Computed properties of Ta8VMo (Cm)

Ta8VMo was derived from V9Mo (C2/m; itself a constructed crystal) by replacing 88.9% of the V by Ta in an ordered pattern.

The geometry is from r2SCAN (500 eV cutoff) under symmetry constraints. Values from the hybrid HSE06, PBEsol and the machine-learned potential MACE-MPA-0 follow a separate relaxation.

Computing times, on virtual CPUs of a shared AMD EPYC server
Method | k-points | One run
r2SCAN | 9×9×7 | 4 min on 2 CPUs
PBEsol | 9×9×7 | 2.4 min on 2 CPUs
HSE06 | 9×9×7 | 2.6 min on 16 CPUs
MACE-MPA-0 | n/a | under 1 s on 1 CPU
One run is the wall time to compute the 10-atom cell from scratch, at fixed geometry with those k-points, plus any analysis of its bands, orbitals and charges, which differs between methods.

HSE06 tends to make a metal's bands too wide and its moments too large, so a GGA is often nearer to measurement. The density of states is a broadened average over interpolated bands, and can be 20% or more from the value at the Fermi level itself.

The crystal is monoclinic (Cm). Its primitive cell in extended XYZ format, in Å:
10
Lattice="6.715 -2.3058 -0.0129 6.715 2.3058 -0.0129 -0.754 0 5.5957" pbc="T T T"
Ta 13.394 0 -0.017
Ta 2.352 0 2.258
Ta 10.324 0 3.322
Ta 2.046 0 5.092
Ta 4.741 0 4.501
Ta 7.978 0 1.049
Ta 5.147 0 1.68
Ta 7.502 0 3.853
V 10.656 0 0.522
Mo 13.048 0 2.765

Property | Method and value
Formation energy (eV/atom) | r2SCAN gives −0.013, HSE06 gives −0.022, PBEsol gives −0.012, MACE-MPA-0 gives −0.018
Volume per atom (Å³) | r2SCAN gives 17.32, HSE06 gives 17.34, PBEsol gives 16.96, MACE-MPA-0 gives 17.48
Bulk modulus (GPa) | MACE-MPA-0 gives 207
Density of states within 0.4 eV of E_F (states/eV per atom) | r2SCAN gives 1.20, HSE06 gives 0.99, PBEsol gives 1.23

It has no band gap in r2SCAN, and the states at the Fermi level are mainly Ta d. It has none in HSE06 either.

At 0 K, MACE-MPA-0 finds no imaginary vibration in a supercell of 80 atoms. Its r2SCAN energy of mixing from V9Mo and Ta9Mo in the C2/m structure is +16 meV/atom.